Relaxed crystal structures

NaPb2BiS4 (P2/m), relaxed in r2SCAN+rVV10:
{"group": "P2/m", "cell": {"a": 7.096, "b": 4.12, "c": 7.101, "beta": 108.67}, "sites": [["Pb", "1a", 0, 0, 0], ["Pb", "1f", 0, 0.5, 0.5], ["Bi", "1g", 0.5, 0, 0.5], ["Na", "1e", 0.5, 0.5, 0], ["S", "2n", 0.2663, 0.5, 0.2546], ["S", "2m", 0.26, 0, 0.749]]}

PbHgS2 (R-3m), relaxed in r2SCAN+rVV10:
{"group": "R-3m", "cell": {"a": 4.064, "c": 19.514}, "sites": [["Pb", "3a", 0, 0, 0], ["Hg", "3b", 0, 0, 0.5], ["S", "6c", 0, 0, 0.2431]]}

Pb2TiS4 (Pbam), relaxed in r2SCAN+rVV10:
{"group": "Pbam", "cell": {"a": 7.88, "b": 11.191, "c": 3.784}, "sites": [["Ti", "2a", 0, 0, 0], ["Pb", "4h", 0.1084, 0.3054, 0.5], ["S", "4h", 0.1904, 0.0612, 0.5], ["S", "4g", 0.3758, 0.3041, 0]]}
